Relaxed structures: R-3m KPrO2(10-14) on I-42d CuGaS2(110)

3 cells of KPrO2(10-14) on 2 of CuGaS2(110), with [20-2-1] along [1-10]; the film is strained by +0.0% and −4.4% in the plane and +1.8% along its normal. The learned potential PET-MAD placed the film on the substrate, for up to three pairs of terminations. DFT then relaxed up to 6 Å on each side of the interface, with the rest of the substrate held and the rest of the film rigid, and the same atoms of each slab alone.

The interface (24 Cu, 24 Ga, 21 K, 42 O, 21 Pr and 48 S atoms), relaxed in r2SCAN+rVV10:
180
Lattice="4.3727 6.0972 0 -8.5019 6.0972 0 0 0 53.76" pbc="T T F"
S -3.189 2.337 6.783
S -5.254 8.434 6.783
S -7.486 5.406 7.107
S -1.048 5.406 7.107
Cu -1.369 3.237 7.636
Ga -5.573 6.471 7.628
Ga 0.864 6.471 7.628
Cu -3.434 9.334 7.636
Cu -6.149 8.968 8.804
Cu 0.289 8.968 8.804
S 0.088 2.283 9.015
S -4.242 5.25 8.982
S 2.195 5.25 8.982
Ga -2.126 6.092 8.98
Ga 4.312 6.092 8.98
S -1.976 8.38 9.015
S -3.174 2.287 10.849
Cu -5.294 6.093 10.844
Cu 1.143 6.093 10.844
S -5.239 8.384 10.849
Ga -1.013 3.061 10.859
S -7.455 5.346 10.866
S -1.018 5.346 10.866
Ga -3.078 9.158 10.859
Cu 0 0 12.735
S 0.029 2.285 12.737
Ga -4.251 3.049 12.735
Ga 2.186 3.049 12.735
S -4.22 5.337 12.733
S 2.218 5.337 12.733
Cu -2.065 6.097 12.735
S -2.035 8.382 12.737
S -3.187 2.288 14.613
Cu -1.032 3.049 14.611
S -1.003 5.334 14.609
Ga -5.283 6.097 14.611
Ga 1.154 6.097 14.611
S -5.252 8.385 14.613
Cu -3.097 9.146 14.611
S -3.067 11.431 14.609
Ga 0 0 16.487
S 0.031 2.288 16.485
Cu -4.251 3.049 16.487
Cu 2.186 3.049 16.487
S -4.221 5.334 16.488
S 2.216 5.334 16.488
Ga -2.065 6.097 16.487
S -2.033 8.385 16.485
Ga -1.032 3.049 18.362
S -7.438 5.337 18.364
S -1.001 5.337 18.364
Cu -5.283 6.097 18.362
Cu 1.154 6.097 18.362
S -5.254 8.382 18.361
S 1.183 8.382 18.361
Ga -3.097 9.146 18.362
Cu 0 0 20.238
S 0.029 2.285 20.24
Ga -4.251 3.049 20.238
Ga 2.186 3.049 20.238
S -4.22 5.337 20.236
S 2.218 5.337 20.236
Cu -2.065 6.097 20.238
S -2.035 8.382 20.24
S -3.187 2.288 22.116
Cu -1.032 3.049 22.114
S -1.003 5.334 22.112
Ga -5.283 6.097 22.114
Ga 1.154 6.097 22.114
S -5.252 8.385 22.116
Cu -3.097 9.146 22.114
S -3.067 11.431 22.112
S 0.057 2.3 23.971
S 2.256 5.309 23.966
S -4.229 5.36 24.007
Ga -8.477 6.113 23.993
Ga -2.071 6.113 23.962
S -2.069 8.4 24.004
Cu 0.083 9.166 23.98
Cu -6.272 9.111 24.073
S -3.137 2.269 25.788
S -0.935 5.366 25.797
Cu 1.231 6.079 25.828
Ga -0.971 3.077 25.867
S -7.402 5.313 25.872
Ga -3.232 9.119 25.864
Cu -5.199 6.022 26.02
S -5.337 8.35 26.037
Ga -4.503 3.44 27.095
Cu -2.324 6.31 27.236
Cu 4.017 6.24 27.273
S -0.018 2.31 27.746
S -2.019 8.468 27.75
S 2.054 5.429 27.805
Ga 2.14 3.182 27.993
S -4.168 5.397 27.969
O -5.8 8.973 29.703
K -5.735 6.181 30.507
K -2.895 4.102 30.606
K -0.149 2.131 30.745
Pr -3.474 9.213 30.684
Pr 2.09 5.211 30.757
Pr -0.804 7.059 30.828
O -0.19 4.834 30.892
O -3.111 6.945 30.862
O 1.616 7.447 31.031
O -1.198 9.489 31.002
O -4.021 11.544 31.03
O -3.523 9.307 33.059
O 2.194 5.212 33.155
O -0.662 7.282 33.168
K -3.316 6.577 33.433
Pr 1.712 7.585 33.419
Pr -1.112 9.643 33.376
Pr -3.941 11.656 33.385
K -0.481 4.546 33.472
K -6.133 8.596 33.508
O -0.282 1.803 33.644
O -3.139 3.81 33.654
O -5.957 5.883 33.656
O 1.785 7.678 35.865
O -1.049 9.71 35.865
O -3.883 11.743 35.865
Pr -0.224 1.896 36.081
Pr -3.058 3.928 36.081
K 1.958 4.947 36.081
Pr -5.892 5.96 36.081
K -0.875 6.98 36.081
K -3.709 9.012 36.081
O -0.696 4.247 36.296
O -3.53 6.279 36.296
O -6.364 8.312 36.296
O -0.136 2.006 38.525
O -2.97 4.039 38.525
O -5.804 6.071 38.525
Pr -0.607 4.354 38.74
Pr -3.441 6.386 38.74
K 1.575 7.405 38.74
Pr -6.275 8.418 38.74
K -1.259 9.438 38.74
K -4.092 11.47 38.74
O 1.755 4.672 38.956
O -1.079 6.705 38.956
O -3.913 8.737 38.956
O -0.519 4.464 41.184
O -3.353 6.497 41.184
O -6.187 8.529 41.184
K -0.346 1.734 41.4
K -3.18 3.766 41.4
Pr 1.844 4.779 41.4
K -6.014 5.798 41.4
Pr -0.99 6.812 41.4
Pr -3.824 8.844 41.4
O 1.372 7.13 41.615
O -1.462 9.163 41.615
O -4.296 11.195 41.615
O 1.936 4.917 43.85
O -0.898 6.949 43.85
O -3.732 8.982 43.85
K -0.706 4.226 44.073
K -3.54 6.258 44.073
Pr 1.458 7.244 44.128
K -6.374 8.291 44.073
Pr -1.376 9.277 44.128
Pr -4.21 11.309 44.128
O -0.528 1.483 44.354
O -3.362 3.516 44.354
O -6.196 5.548 44.354
O 1.587 7.424 46.52
O -1.247 9.456 46.52
O -4.081 11.488 46.52
Pr -0.383 1.689 46.728
Pr -3.216 3.722 46.728
Pr -6.051 5.754 46.728
O -0.913 3.94 46.796
O -3.747 5.973 46.796
O -6.58 8.005 46.796
K 1.741 4.649 46.933
K -1.093 6.682 46.933
K -3.927 8.714 46.933

The strained slab of R-3m KPrO2(10-14) alone (21 K, 42 O and 21 Pr atoms), relaxed in r2SCAN+rVV10:
84
Lattice="4.3727 6.0972 0 -8.5019 6.0972 0 0 0 30.24" pbc="T T F"
K -0.062 2.131 6.994
K -2.896 4.164 6.994
K -5.73 6.196 6.994
O -0.236 4.88 7.111
O -3.07 6.913 7.111
O -5.903 8.945 7.111
Pr 2.073 5.107 7.252
Pr -0.761 7.139 7.252
Pr -3.595 9.172 7.252
O 1.643 7.5 7.383
O -1.191 9.532 7.383
O -4.025 11.564 7.383
O 2.2 5.284 9.56
O -0.634 7.317 9.56
O -3.468 9.349 9.56
K -0.457 4.573 9.822
K -3.291 6.606 9.822
Pr 1.763 7.666 9.772
K -6.125 8.638 9.822
Pr -1.071 9.699 9.772
Pr -3.905 11.731 9.772
O -0.261 1.852 10.023
O -3.095 3.884 10.023
O -5.929 5.917 10.023
O 1.829 7.748 12.244
O -1.005 9.78 12.244
O -3.839 11.812 12.244
Pr -0.181 1.965 12.46
Pr -3.015 3.998 12.46
K 2.002 5.017 12.46
Pr -5.849 6.03 12.46
K -0.832 7.049 12.46
K -3.666 9.082 12.46
O -0.653 4.316 12.675
O -3.487 6.349 12.675
O -6.321 8.381 12.675
O -0.093 2.076 14.904
O -2.927 4.108 14.904
O -5.761 6.141 14.904
Pr -0.564 4.423 15.12
Pr -3.398 6.456 15.12
K 1.619 7.475 15.119
Pr -6.232 8.488 15.12
K -1.215 9.507 15.119
K -4.049 11.54 15.119
O 1.798 4.742 15.335
O -1.036 6.774 15.335
O -3.87 8.807 15.335
O -0.476 4.534 17.563
O -3.31 6.566 17.563
O -6.144 8.599 17.563
K -0.303 1.803 17.779
K -3.137 3.836 17.779
Pr 1.887 4.849 17.779
K -5.971 5.868 17.779
Pr -0.947 6.881 17.779
Pr -3.781 8.914 17.779
O 1.415 7.2 17.995
O -1.419 9.232 17.995
O -4.253 11.265 17.995
O 1.98 4.987 20.229
O -0.854 7.019 20.229
O -3.688 9.052 20.229
K -0.663 4.296 20.452
K -3.496 6.328 20.452
Pr 1.501 7.314 20.507
K -6.33 8.361 20.452
Pr -1.333 9.346 20.507
Pr -4.167 11.379 20.507
O -0.484 1.553 20.733
O -3.318 3.585 20.733
O -6.152 5.618 20.733
O 1.63 7.493 22.899
O -1.204 9.526 22.899
O -4.038 11.558 22.899
Pr -0.339 1.759 23.107
Pr -3.173 3.791 23.107
Pr -6.007 5.824 23.107
O -0.869 4.01 23.175
O -3.703 6.042 23.175
O -6.537 8.075 23.175
K 1.784 4.719 23.312
K -1.05 6.752 23.312
K -3.884 8.784 23.312
